Relaxed structures from a DFT study of these cases:
- the reaction OH* + BuSH → SBu* + H2O (BuSH = butanethiol) on amorphous Ta2O5 with 4.7 OH per nm²
- the reaction BuSH → SBu* + H* (by S-H scission; BuSH = butanethiol) on amorphous Ta2O5 with 4.7 OH per nm²
- butanethiol adsorbed on amorphous Ta2O5 with 4.7 OH per nm²

They can include metastable forms and reference structures, such as a clean host or a free molecule. Learned potentials proposed many of the starting structures, and made any amorphous part.

A slab (H12O66Ta24), relaxed in r2SCAN+rVV10 with the first 49 atoms held:
102
Lattice="11.1278 0 0 -0.443 11.4116 0 0 0 32.5" pbc="T T F"
H 3.724 9.519 6
H 2.882 7.387 6.176
O 2.842 9.295 6.318
O 2.924 6.495 6.567
H 0.595 9.244 6.573
H 1.854 0.684 7.546
O 0.745 9.534 7.479
H 6.773 5.905 7.679
O 9.882 7.999 7.74
O 7.698 6.181 7.752
O 4.599 10.291 7.785
O 2.536 0.328 8.125
O 4.84 5.154 8.054
Ta 2.679 9.712 8.248
Ta 3.183 6.081 8.387
O 7.596 0.341 8.471
O 9.711 10.951 8.577
H 5.228 4.593 8.747
O 1.61 5.16 8.701
O 10.525 2.332 8.774
O 10.202 5.142 8.752
Ta 9.133 6.652 8.841
O 3.209 7.957 8.753
Ta 5.841 0.005 9.033
O 1.934 2.64 8.963
Ta 10.502 9.309 9.037
O 4.866 1.625 9.154
Ta 9.224 1.087 9.33
Ta 0.371 3.85 9.551
O 7.918 2.576 9.663
O 1.227 9.525 9.707
Ta 3.028 1.444 9.814
O 8.508 8.423 9.819
O 3.427 10.754 9.916
O -0.254 7.551 10.129
O 3.652 5.793 10.381
O 8.093 5.995 10.474
O 5.946 4.169 10.618
O 5.814 10.594 10.649
Ta 7.89 4.029 10.814
O 9.86 3.814 10.904
O 9.649 0.663 11.041
O 5.704 8.032 10.97
O 10.435 9.963 11.014
O 1.763 1.004 11.234
O 3.557 2.826 11.165
O 1.224 3.877 11.188
Ta 7.494 7.897 11.373
O 2.809 8.551 11.393
Ta 0.811 8.428 11.545
Ta 4.328 4.613 11.551
Ta 4.378 9.512 11.611
Ta -0.209 11.406 12.216
O 1.217 6.759 12.402
O 7.703 9.412 12.463
O 3.758 11.202 12.509
O -0.043 2.032 12.558
O 8.009 3.508 12.586
Ta 1.952 2.716 12.716
O 10.202 8.101 12.716
O 0.994 9.985 12.723
O 5.369 5.527 12.884
Ta 10.042 3.595 12.976
O 2.923 4.592 12.952
O 9.951 5.434 12.997
O 7.693 6.829 13.002
O 4.824 9.001 13.342
O 3.567 2.274 13.68
O 9.699 11.112 13.692
O 1.616 0.871 13.77
O 0.791 3.927 13.838
Ta 1.751 5.841 14.012
Ta 3.46 0.363 14.077
Ta 9.654 7.023 14.085
O 3.08 7.149 14.203
Ta 8.194 10.157 14.157
O 6.695 11.299 14.242
Ta 6.478 5.966 14.327
O 9.403 3.173 14.751
O 0.154 6.668 14.909
O 8.651 8.492 14.967
O 2.89 10.059 15.009
Ta 3.994 8.528 15.145
O 8.327 5.686 15.16
O 6.274 4.301 15.26
O 5.664 7.261 15.278
O 4.809 0.778 15.465
O 2.331 5.286 15.82
Ta 8.015 3.786 15.858
Ta 6.516 0.348 16.057
O 5.408 9.697 16.142
O 7.349 2.047 16.219
O 7.991 10.757 16.17
H 1.837 4.637 16.327
H 6.084 9.101 16.487
H 2.97 6.872 16.752
O 3.327 7.781 16.757
H 8.389 10.306 16.919
O 8.537 4.226 17.617
O 6.363 0.176 17.966
H 8.424 3.672 18.394
H 5.495 10.862 18.426

A slab (C4H22O66STa24), relaxed in r2SCAN+rVV10 with the first 49 atoms held:
117
Lattice="11.1278 0 0 -0.443 11.4116 0 0 0 32.5" pbc="T T F"
H 3.724 9.519 6
H 2.882 7.387 6.176
O 2.842 9.295 6.318
O 2.924 6.495 6.567
H 0.595 9.244 6.573
H 1.854 0.684 7.546
O 0.745 9.534 7.479
H 6.773 5.905 7.679
O 9.882 7.999 7.74
O 7.698 6.181 7.752
O 4.599 10.292 7.785
O 2.536 0.328 8.125
O 4.84 5.154 8.054
Ta 2.679 9.712 8.248
Ta 3.183 6.081 8.387
O 7.596 0.341 8.471
O 9.711 10.951 8.577
H 5.228 4.592 8.747
O 1.61 5.16 8.701
O 10.525 2.332 8.774
O 10.202 5.142 8.752
Ta 9.133 6.652 8.841
O 3.209 7.957 8.753
Ta 5.841 0.005 9.033
O 1.934 2.64 8.963
Ta 10.502 9.309 9.037
O 4.866 1.625 9.154
Ta 9.224 1.087 9.33
Ta 0.372 3.85 9.551
O 7.918 2.576 9.663
O 1.227 9.526 9.707
Ta 3.028 1.444 9.814
O 8.508 8.423 9.819
O 3.427 10.754 9.916
O -0.254 7.551 10.128
O 3.652 5.792 10.381
O 8.093 5.994 10.474
O 5.946 4.169 10.618
O 5.814 10.594 10.649
Ta 7.89 4.029 10.814
O 9.86 3.814 10.904
O 9.649 0.663 11.041
O 5.704 8.032 10.97
O 10.435 9.963 11.014
O 1.763 1.004 11.234
O 3.557 2.826 11.165
O 1.224 3.877 11.188
Ta 7.494 7.897 11.373
O 2.809 8.551 11.393
Ta 4.315 4.607 11.556
Ta 0.81 8.407 11.57
Ta 4.346 9.549 11.581
Ta -0.203 11.387 12.222
O 1.312 6.81 12.522
O 7.671 9.402 12.494
O -0.05 2.02 12.564
O 8.005 3.533 12.592
O 3.766 11.143 12.591
Ta 1.941 2.721 12.708
O 10.22 8.065 12.717
O 1.006 9.964 12.72
O 2.908 4.643 12.949
O 5.391 5.462 12.902
Ta 10.032 3.586 12.971
O 9.968 5.421 13.01
O 7.701 6.821 13.025
O 4.844 8.889 13.282
O 1.653 0.873 13.726
O 3.581 2.329 13.675
O 9.75 10.994 13.686
O 0.779 3.916 13.828
Ta 1.761 5.82 14.142
Ta 9.649 7.021 14.106
O 7.475 0.286 14.191
Ta 3.516 0.453 14.173
Ta 8.162 10.173 14.182
Ta 6.534 5.849 14.328
O 2.968 7.227 14.657
O 9.397 3.118 14.759
O 0.137 6.607 14.973
O 8.728 8.5 15.009
O 3.125 10.088 15.041
Ta 4.213 8.56 15.068
O 8.373 5.664 15.189
O 5.078 0.885 15.301
O 6.388 4.181 15.269
O 5.651 7.065 15.323
O 6.158 9.657 15.369
O 2.354 4.958 15.768
H 0.447 0.042 15.925
Ta 6.737 0.424 15.996
Ta 8.121 3.753 15.951
H 2.243 4.044 16.043
H 6.497 9.129 16.104
O 8.258 10.934 16.176
S 2.344 1.282 16.547
O 7.457 2.082 16.587
H 10.365 9.157 16.736
H 1.657 9.774 16.834
C 0.938 0.166 16.894
H 8.533 10.36 16.898
O 4.258 8.635 17.055
H 3.196 0.827 17.485
H 0.839 7.443 17.547
H 4.512 7.829 17.515
C 0.926 10.247 17.49
H 0.252 0.703 17.551
O 8.799 4.353 17.614
O 5.696 11.033 17.617
H 9.275 5.178 17.742
C -0.257 9.306 17.695
H 5.176 10.208 17.668
C 0.174 7.953 18.246
H 10.436 7.308 18.418
H 10.148 9.772 18.379
H 1.427 10.421 18.449
H 0.697 8.062 19.199

A slab (C4H22O66STa24), relaxed in r2SCAN+rVV10 with the first 49 atoms held:
117
Lattice="11.1278 0 0 -0.443 11.4116 0 0 0 32.5" pbc="T T F"
H 3.724 9.519 6
H 2.882 7.387 6.176
O 2.842 9.295 6.318
O 2.924 6.495 6.567
H 0.595 9.244 6.573
H 1.854 0.684 7.546
O 0.745 9.534 7.479
H 6.773 5.905 7.679
O 9.882 7.999 7.74
O 7.698 6.181 7.752
O 4.599 10.292 7.785
O 2.536 0.328 8.125
O 4.84 5.154 8.054
Ta 2.679 9.712 8.248
Ta 3.183 6.081 8.387
O 7.596 0.341 8.471
O 9.711 10.951 8.577
H 5.228 4.592 8.747
O 1.61 5.16 8.701
O 10.525 2.332 8.774
O 10.202 5.142 8.752
Ta 9.133 6.652 8.841
O 3.209 7.957 8.753
Ta 5.841 0.005 9.033
O 1.934 2.64 8.963
Ta 10.502 9.309 9.037
O 4.866 1.625 9.154
Ta 9.224 1.087 9.33
Ta 0.372 3.85 9.551
O 7.918 2.576 9.663
O 1.227 9.526 9.707
Ta 3.028 1.444 9.814
O 8.508 8.423 9.819
O 3.427 10.754 9.916
O -0.254 7.551 10.128
O 3.652 5.792 10.381
O 8.093 5.994 10.474
O 5.946 4.169 10.618
O 5.814 10.594 10.649
Ta 7.89 4.029 10.814
O 9.86 3.814 10.904
O 9.649 0.663 11.041
O 5.704 8.032 10.97
O 10.435 9.963 11.014
O 1.763 1.004 11.234
O 3.557 2.826 11.165
O 1.224 3.877 11.188
Ta 7.494 7.897 11.373
O 2.809 8.551 11.393
Ta 0.809 8.428 11.542
Ta 4.327 4.611 11.551
Ta 4.377 9.514 11.61
Ta -0.211 11.403 12.221
O 1.216 6.764 12.407
O 7.69 9.411 12.472
O 3.761 11.195 12.525
O -0.045 2.028 12.562
O 8.008 3.51 12.587
Ta 1.951 2.714 12.717
O 10.184 8.096 12.687
O 0.983 9.977 12.732
O 5.371 5.505 12.892
Ta 10.036 3.585 12.983
O 2.92 4.592 12.952
O 9.972 5.427 12.985
O 7.69 6.819 12.99
O 4.831 8.991 13.339
O 3.565 2.274 13.681
O 9.686 11.109 13.695
O 1.619 0.864 13.768
O 0.794 3.921 13.843
Ta 1.75 5.838 14.012
Ta 3.466 0.365 14.093
Ta 9.654 7.012 14.059
O 3.089 7.131 14.207
Ta 8.174 10.165 14.163
Ta 6.487 5.952 14.329
O 6.689 11.317 14.258
O 9.402 3.179 14.757
O 0.149 6.689 14.91
O 8.655 8.485 14.954
O 2.899 10.041 15
O 8.335 5.691 15.137
Ta 4.015 8.519 15.134
O 6.289 4.311 15.3
O 5.69 7.261 15.277
O 4.81 0.782 15.477
O 2.313 5.285 15.827
Ta 8.029 3.784 15.896
Ta 6.52 0.358 16.091
O 5.401 9.695 16.143
O 7.964 10.736 16.184
H 1.142 0.188 16.304
O 7.364 2.044 16.278
H 1.855 4.593 16.312
H 6.056 9.115 16.549
H 3 6.85 16.741
H 10.357 9.63 16.681
O 3.346 7.764 16.751
H 8.555 7.702 16.904
H 8.362 10.301 16.946
H 1.649 9.446 17.242
C 1.511 0.108 17.331
H 2.542 0.471 17.357
H 0.014 7.433 17.47
O 8.624 4.323 17.579
C 10.687 9.537 17.722
C 0.98 10.081 17.825
H 0.907 0.78 17.947
H 8.769 5.251 17.875
O 6.328 0.15 17.981
C 10.574 8.08 18.14
S 8.839 7.489 18.207
H 10.015 10.147 18.34
H 5.53 10.818 18.47
H 1.319 10.019 18.865
H -0.18 7.931 19.155

A slab (C4H22O66STa24), relaxed in r2SCAN+rVV10 with the first 49 atoms held:
117
Lattice="11.1278 0 0 -0.443 11.4116 0 0 0 32.5" pbc="T T F"
H 3.724 9.519 6
H 2.882 7.387 6.176
O 2.842 9.295 6.318
O 2.924 6.495 6.567
H 0.595 9.244 6.573
H 1.854 0.684 7.546
O 0.745 9.534 7.479
H 6.773 5.905 7.679
O 9.882 7.999 7.74
O 7.698 6.181 7.752
O 4.599 10.292 7.785
O 2.536 0.328 8.125
O 4.84 5.154 8.054
Ta 2.679 9.712 8.248
Ta 3.183 6.081 8.387
O 7.596 0.341 8.471
O 9.711 10.951 8.577
H 5.228 4.592 8.747
O 1.61 5.16 8.701
O 10.525 2.332 8.774
O 10.202 5.142 8.752
Ta 9.133 6.652 8.841
O 3.209 7.957 8.753
Ta 5.841 0.005 9.033
O 1.934 2.64 8.963
Ta 10.502 9.309 9.037
O 4.866 1.625 9.154
Ta 9.224 1.087 9.33
Ta 0.372 3.85 9.551
O 7.918 2.576 9.663
O 1.227 9.526 9.707
Ta 3.028 1.444 9.814
O 8.508 8.423 9.819
O 3.427 10.754 9.916
O -0.254 7.551 10.128
O 3.652 5.792 10.381
O 8.093 5.994 10.474
O 5.946 4.169 10.618
O 5.814 10.594 10.649
Ta 7.89 4.029 10.814
O 9.86 3.814 10.904
O 9.649 0.663 11.041
O 5.704 8.032 10.97
O 10.435 9.963 11.014
O 1.763 1.004 11.234
O 3.557 2.826 11.165
O 1.224 3.877 11.188
Ta 7.494 7.897 11.373
O 2.809 8.551 11.393
Ta 4.314 4.605 11.556
Ta 0.813 8.419 11.57
Ta 4.345 9.552 11.584
Ta -0.21 11.393 12.223
O 7.674 9.402 12.493
O -0.052 2.023 12.56
O 8.003 3.536 12.594
O 1.332 6.838 12.555
O 3.754 11.126 12.602
Ta 1.946 2.715 12.712
O 10.227 8.063 12.72
O 1.006 9.971 12.718
O 2.905 4.63 12.948
O 5.39 5.452 12.908
Ta 10.027 3.585 12.97
O 9.976 5.42 13.003
O 7.702 6.818 13.026
O 4.855 8.873 13.275
O 1.64 0.875 13.731
O 3.585 2.307 13.664
O 9.744 10.994 13.683
O 0.775 3.915 13.832
Ta 1.725 5.787 14.132
Ta 9.641 7.02 14.103
O 7.467 0.283 14.186
Ta 3.495 0.44 14.187
Ta 8.155 10.173 14.183
Ta 6.538 5.84 14.33
O 2.978 7.205 14.642
O 9.391 3.109 14.756
O 0.12 6.589 14.983
Ta 4.205 8.538 15.049
O 8.725 8.496 15.008
O 3.117 10.059 15.028
O 8.376 5.651 15.182
O 5.068 0.87 15.303
O 6.383 4.181 15.284
O 5.652 7.044 15.34
O 6.168 9.648 15.357
O 2.342 4.958 15.762
H 0.013 11.377 15.928
Ta 6.729 0.415 15.993
Ta 8.123 3.742 15.954
H 6.506 9.118 16.091
O 8.258 10.941 16.173
H 3.048 5.216 16.355
S 2.396 1.133 16.612
O 7.446 2.075 16.586
H 1.545 9.574 16.742
H 10.224 9.099 16.802
C 0.955 0.038 16.898
H 8.548 10.382 16.9
O 4.259 8.625 17.047
H 3.273 0.489 17.405
C 0.89 10.085 17.45
H 0.612 7.286 17.527
H 4.619 7.862 17.509
H 0.288 0.572 17.578
O 8.8 4.346 17.615
H 5.164 10.187 17.641
O 5.686 11.014 17.608
H 9.369 5.113 17.726
C -0.336 9.223 17.729
C 0.035 7.845 18.266
H 10.142 9.738 18.45
H 1.465 10.21 18.375
H 10.266 7.268 18.508
H 0.63 7.923 19.179

A slab (C4H22O66STa24), relaxed in r2SCAN+rVV10 with the first 49 atoms held:
117
Lattice="11.1278 0 0 -0.443 11.4116 0 0 0 32.5" pbc="T T F"
H 3.724 9.519 6
H 2.882 7.387 6.176
O 2.842 9.295 6.318
O 2.924 6.495 6.567
H 0.595 9.244 6.573
H 1.854 0.684 7.546
O 0.745 9.534 7.479
H 6.773 5.905 7.679
O 9.882 7.999 7.74
O 7.698 6.181 7.752
O 4.599 10.292 7.785
O 2.536 0.328 8.125
O 4.84 5.154 8.054
Ta 2.679 9.712 8.248
Ta 3.183 6.081 8.387
O 7.596 0.341 8.471
O 9.711 10.951 8.577
H 5.228 4.592 8.747
O 1.61 5.16 8.701
O 10.525 2.332 8.774
O 10.202 5.142 8.752
Ta 9.133 6.652 8.841
O 3.209 7.957 8.753
Ta 5.841 0.005 9.033
O 1.934 2.64 8.963
Ta 10.502 9.309 9.037
O 4.866 1.625 9.154
Ta 9.224 1.087 9.33
Ta 0.372 3.85 9.551
O 7.918 2.576 9.663
O 1.227 9.526 9.707
Ta 3.028 1.444 9.814
O 8.508 8.423 9.819
O 3.427 10.754 9.916
O -0.254 7.551 10.128
O 3.652 5.792 10.381
O 8.093 5.994 10.474
O 5.946 4.169 10.618
O 5.814 10.594 10.649
Ta 7.89 4.029 10.814
O 9.86 3.814 10.904
O 9.649 0.663 11.041
O 5.704 8.032 10.97
O 10.435 9.963 11.014
O 1.763 1.004 11.234
O 3.557 2.826 11.165
O 1.224 3.877 11.188
Ta 7.494 7.897 11.373
O 2.809 8.551 11.393
Ta 0.81 8.427 11.543
Ta 4.327 4.613 11.553
Ta 4.379 9.511 11.612
Ta -0.207 11.404 12.217
O 1.216 6.762 12.407
O 7.699 9.407 12.464
O 3.768 11.205 12.52
O -0.042 2.031 12.558
O 8.011 3.508 12.588
Ta 1.952 2.715 12.716
O 10.191 8.094 12.695
O 0.984 9.973 12.731
O 5.368 5.518 12.891
Ta 10.04 3.59 12.976
O 2.92 4.596 12.952
O 9.963 5.428 12.994
O 7.687 6.819 12.999
O 4.821 8.994 13.343
O 1.624 0.862 13.743
O 3.559 2.284 13.7
O 9.701 11.115 13.697
O 0.794 3.921 13.844
Ta 1.744 5.84 14.016
Ta 3.477 0.37 14.088
Ta 9.648 7.022 14.07
O 3.078 7.144 14.21
Ta 8.19 10.165 14.162
O 6.685 11.299 14.228
Ta 6.478 5.958 14.332
O 9.41 3.168 14.755
O 0.146 6.689 14.913
O 8.649 8.484 14.949
O 2.892 10.057 15.005
Ta 3.996 8.525 15.145
O 8.331 5.683 15.159
O 6.28 4.294 15.269
O 5.654 7.246 15.287
O 4.837 0.776 15.46
O 2.315 5.297 15.829
Ta 8.024 3.782 15.863
Ta 6.545 0.335 16.063
H 1.633 0.921 16.056
O 5.416 9.685 16.14
H -0.092 10.138 16.137
O 7.367 2.042 16.226
O 7.993 10.739 16.158
H 1.839 4.63 16.332
H 6.094 9.092 16.487
H 2.936 6.895 16.755
O 3.291 7.806 16.76
H 8.451 10.258 16.888
C 1.849 0.874 17.13
H 2.793 2.822 17.172
C 0.16 10.091 17.2
H 2.796 0.34 17.258
H 9.953 8.088 17.35
H 1.088 9.528 17.309
H 1.047 2.848 17.507
O 8.563 4.231 17.617
H 10.905 0.613 17.658
C 1.976 2.292 17.668
C 0.726 0.078 17.787
O 6.356 0.176 17.964
S 9.96 9.205 18.097
H 8.452 3.69 18.402
H 5.621 10.834 18.479
H 2.18 2.294 18.741
H 0.907 0.01 18.866

A slab (C4H22O66STa24), relaxed in r2SCAN+rVV10 with the first 49 atoms held:
117
Lattice="11.1278 0 0 -0.443 11.4116 0 0 0 32.5" pbc="T T F"
H 3.724 9.519 6
H 2.882 7.387 6.176
O 2.842 9.295 6.318
O 2.924 6.495 6.567
H 0.595 9.244 6.573
H 1.854 0.684 7.546
O 0.745 9.534 7.479
H 6.773 5.905 7.679
O 9.882 7.999 7.74
O 7.698 6.181 7.752
O 4.599 10.292 7.785
O 2.536 0.328 8.125
O 4.84 5.154 8.054
Ta 2.679 9.712 8.248
Ta 3.183 6.081 8.387
O 7.596 0.341 8.471
O 9.711 10.951 8.577
H 5.228 4.592 8.747
O 1.61 5.16 8.701
O 10.525 2.332 8.774
O 10.202 5.142 8.752
Ta 9.133 6.652 8.841
O 3.209 7.957 8.753
Ta 5.841 0.005 9.033
O 1.934 2.64 8.963
Ta 10.502 9.309 9.037
O 4.866 1.625 9.154
Ta 9.224 1.087 9.33
Ta 0.372 3.85 9.551
O 7.918 2.576 9.663
O 1.227 9.526 9.707
Ta 3.028 1.444 9.814
O 8.508 8.423 9.819
O 3.427 10.754 9.916
O -0.254 7.551 10.128
O 3.652 5.792 10.381
O 8.093 5.994 10.474
O 5.946 4.169 10.618
O 5.814 10.594 10.649
Ta 7.89 4.029 10.814
O 9.86 3.814 10.904
O 9.649 0.663 11.041
O 5.704 8.032 10.97
O 10.435 9.963 11.014
O 1.763 1.004 11.234
O 3.557 2.826 11.165
O 1.224 3.877 11.188
Ta 7.494 7.897 11.373
O 2.809 8.551 11.393
Ta 0.81 8.426 11.544
Ta 4.327 4.614 11.553
Ta 4.38 9.51 11.609
Ta -0.209 11.404 12.216
O 1.219 6.76 12.403
O 7.699 9.412 12.455
O 3.769 11.203 12.506
O -0.038 2.031 12.564
O 8.011 3.51 12.587
Ta 1.954 2.717 12.717
O 10.196 8.093 12.703
O 0.983 9.978 12.733
O 5.37 5.523 12.887
Ta 10.043 3.595 12.973
O 2.922 4.593 12.953
O 9.959 5.432 13.004
O 7.691 6.826 13.002
O 4.828 8.993 13.339
O 3.572 2.278 13.678
O 9.686 11.121 13.687
O 1.625 0.866 13.774
O 0.794 3.926 13.842
Ta 1.747 5.842 14.017
Ta 3.477 0.369 14.075
Ta 9.649 7.03 14.084
O 3.088 7.139 14.203
Ta 8.171 10.175 14.155
O 6.646 11.286 14.22
Ta 6.48 5.963 14.33
O 9.405 3.165 14.748
O 0.155 6.693 14.908
O 8.65 8.504 14.948
O 2.897 10.049 14.987
Ta 4.005 8.522 15.138
O 8.33 5.683 15.157
O 6.276 4.302 15.267
O 5.664 7.255 15.286
O 4.803 0.776 15.475
H 11.088 0.847 15.823
O 2.313 5.3 15.83
Ta 8.02 3.782 15.857
H 0.117 9.802 15.883
Ta 6.524 0.342 16.058
O 7.974 10.775 16.141
O 7.348 2.047 16.21
O 5.406 9.69 16.152
H 1.816 4.654 16.341
H 1.754 2.476 16.434
H 6.089 9.105 16.503
H 0.146 3.155 16.716
H 2.936 6.889 16.742
H 2.193 0.088 16.785
O 3.294 7.799 16.752
C 0.244 0.991 16.87
C 0.395 9.888 16.938
H 8.501 10.386 16.877
C 0.846 2.381 17.039
H 1.223 9.201 17.112
C 0.787 11.316 17.281
H 10.452 0.906 17.458
O 8.564 4.209 17.611
S 10.075 9.247 17.863
O 6.355 0.187 17.964
H 1.12 2.576 18.08
H 8.491 3.647 18.387
H 5.555 10.852 18.448
H 1.002 11.389 18.354
H 10.405 9.775 19.055

A slab (C4H22O66STa24), relaxed in r2SCAN+rVV10 with the first 49 atoms held:
117
Lattice="11.1278 0 0 -0.443 11.4116 0 0 0 32.5" pbc="T T F"
H 3.724 9.519 6
H 2.882 7.387 6.176
O 2.842 9.295 6.318
O 2.924 6.495 6.567
H 0.595 9.244 6.573
H 1.854 0.684 7.546
O 0.745 9.534 7.479
H 6.773 5.905 7.679
O 9.882 7.999 7.74
O 7.698 6.181 7.752
O 4.599 10.292 7.785
O 2.536 0.328 8.125
O 4.84 5.154 8.054
Ta 2.679 9.712 8.248
Ta 3.183 6.081 8.387
O 7.596 0.341 8.471
O 9.711 10.951 8.577
H 5.228 4.592 8.747
O 1.61 5.16 8.701
O 10.525 2.332 8.774
O 10.202 5.142 8.752
Ta 9.133 6.652 8.841
O 3.209 7.957 8.753
Ta 5.841 0.005 9.033
O 1.934 2.64 8.963
Ta 10.502 9.309 9.037
O 4.866 1.625 9.154
Ta 9.224 1.087 9.33
Ta 0.372 3.85 9.551
O 7.918 2.576 9.663
O 1.227 9.526 9.707
Ta 3.028 1.444 9.814
O 8.508 8.423 9.819
O 3.427 10.754 9.916
O -0.254 7.551 10.128
O 3.652 5.792 10.381
O 8.093 5.994 10.474
O 5.946 4.169 10.618
O 5.814 10.594 10.649
Ta 7.89 4.029 10.814
O 9.86 3.814 10.904
O 9.649 0.663 11.041
O 5.704 8.032 10.97
O 10.435 9.963 11.014
O 1.763 1.004 11.234
O 3.557 2.826 11.165
O 1.224 3.877 11.188
Ta 7.494 7.897 11.373
O 2.809 8.551 11.393
Ta 4.332 4.608 11.549
Ta 0.815 8.428 11.543
Ta 4.377 9.521 11.604
Ta -0.201 11.406 12.213
O 1.222 6.74 12.385
O 7.724 9.406 12.463
O 3.78 11.229 12.503
O -0.055 2.024 12.579
O 7.974 3.497 12.57
Ta 1.93 2.728 12.716
O 1.003 9.986 12.714
O 10.24 8.093 12.753
O 5.387 5.497 12.893
Ta 9.988 3.566 13.015
O 2.919 4.611 12.959
O 9.928 5.417 13.019
O 7.708 6.832 13.012
O 4.842 9.019 13.331
O 3.554 2.324 13.71
O 9.729 11.1 13.707
O 1.644 0.875 13.766
O 0.769 3.927 13.821
Ta 1.742 5.844 14.001
Ta 3.507 0.405 14.077
Ta 9.659 7.001 14.1
O 3.017 7.231 14.195
Ta 8.218 10.151 14.159
O 6.75 11.322 14.245
Ta 6.513 5.934 14.327
O 9.313 3.172 14.733
O 0.165 6.606 14.956
O 8.664 8.479 14.974
O 2.924 10.102 15.001
Ta 4.003 8.549 15.12
O 6.338 4.244 15.229
O 8.346 5.711 15.216
O 5.627 7.202 15.251
O 4.879 0.824 15.444
H 0.325 2.448 15.759
O 2.366 5.189 15.776
H 3.117 4.592 15.86
Ta 8.018 3.833 16.026
Ta 6.575 0.368 16.069
O 5.456 9.693 16.09
H 0.137 11.314 16.094
O 8.029 10.739 16.18
O 7.45 2.026 16.299
H 0.02 4.915 16.525
H 6.113 9.094 16.465
C 0.386 2.546 16.841
H 2.972 6.956 16.806
O 3.344 7.852 16.772
H 8.403 10.249 16.916
H 1.415 2.762 17.127
C 0.609 0.049 17.179
H 2.655 0.823 17.181
H 9.91 1.191 17.25
S 10.541 4.012 17.327
C 10.958 1.316 17.54
H 2.09 10.507 17.479
H -0.351 10.602 17.621
C 2.052 0.054 17.673
O 7.639 4.444 17.784
O 6.343 0.124 17.959
H 5.443 10.796 18.363
H 10.979 1.463 18.626
H 8.18 4.556 18.566
H 2.095 0.251 18.748

A slab (H12O66Ta24), relaxed in r2SCAN+rVV10 with the first 49 atoms held:
102
Lattice="11.1278 0 0 -0.443 11.4116 0 0 0 32.5" pbc="T T F"
H 3.724 9.519 6
H 2.882 7.387 6.176
O 2.842 9.295 6.318
O 2.924 6.495 6.567
H 0.595 9.244 6.573
H 1.854 0.684 7.546
O 0.745 9.534 7.479
H 6.773 5.905 7.679
O 9.882 7.999 7.74
O 7.698 6.181 7.752
O 4.599 10.291 7.785
O 2.536 0.328 8.125
O 4.84 5.154 8.054
Ta 2.679 9.712 8.248
Ta 3.183 6.081 8.387
O 7.596 0.341 8.471
O 9.711 10.951 8.577
H 5.228 4.593 8.747
O 1.61 5.16 8.701
O 10.525 2.332 8.774
O 10.202 5.142 8.752
Ta 9.133 6.652 8.841
O 3.209 7.957 8.753
Ta 5.841 0.005 9.033
O 1.934 2.64 8.963
Ta 10.502 9.309 9.037
O 4.866 1.625 9.154
Ta 9.224 1.087 9.33
Ta 0.371 3.85 9.551
O 7.918 2.576 9.663
O 1.227 9.525 9.707
Ta 3.028 1.444 9.814
O 8.508 8.423 9.819
O 3.427 10.754 9.916
O -0.254 7.551 10.129
O 3.652 5.793 10.381
O 8.093 5.995 10.474
O 5.946 4.169 10.618
O 5.814 10.594 10.649
Ta 7.89 4.029 10.814
O 9.86 3.814 10.904
O 9.649 0.663 11.041
O 5.704 8.032 10.97
O 10.435 9.963 11.014
O 1.763 1.004 11.234
O 3.557 2.826 11.165
O 1.224 3.877 11.188
Ta 7.494 7.897 11.373
O 2.809 8.551 11.393
Ta 0.818 8.413 11.546
Ta 4.325 4.612 11.55
Ta 4.375 9.521 11.608
Ta -0.199 11.398 12.213
O 1.227 6.726 12.369
O 7.718 9.408 12.463
O 3.764 11.226 12.503
O -0.049 2.026 12.56
O 8.002 3.508 12.585
Ta 1.94 2.724 12.714
O 10.236 8.097 12.748
O 1.004 9.981 12.716
O 2.918 4.61 12.945
O 5.374 5.518 12.888
Ta 10.037 3.59 12.977
O 9.939 5.436 13.002
O 7.701 6.837 13.008
O 4.826 9.03 13.343
O 3.553 2.315 13.715
O 9.716 11.103 13.697
O 1.631 0.876 13.757
O 0.775 3.932 13.811
Ta 1.742 5.849 14.02
Ta 3.479 0.393 14.076
Ta 9.663 7.012 14.1
O 2.971 7.282 14.194
Ta 8.209 10.155 14.159
O 6.724 11.313 14.24
Ta 6.479 5.973 14.326
O 9.395 3.181 14.752
O 0.17 6.624 14.941
O 8.659 8.483 14.97
O 2.89 10.115 15.036
Ta 3.973 8.565 15.134
O 8.325 5.696 15.169
O 5.625 7.261 15.247
O 6.27 4.317 15.285
O 4.844 0.811 15.452
O 2.492 5.172 15.699
H 3.079 4.419 15.806
Ta 8.019 3.797 15.872
Ta 6.539 0.355 16.057
O 5.423 9.718 16.127
O 7.37 2.055 16.235
O 8.012 10.758 16.171
H 6.076 9.113 16.498
H 3.053 6.902 16.814
O 3.373 7.818 16.781
H 8.406 10.302 16.919
O 8.535 4.252 17.627
O 6.374 0.182 17.965
H 8.555 3.67 18.39
H 5.502 10.872 18.427
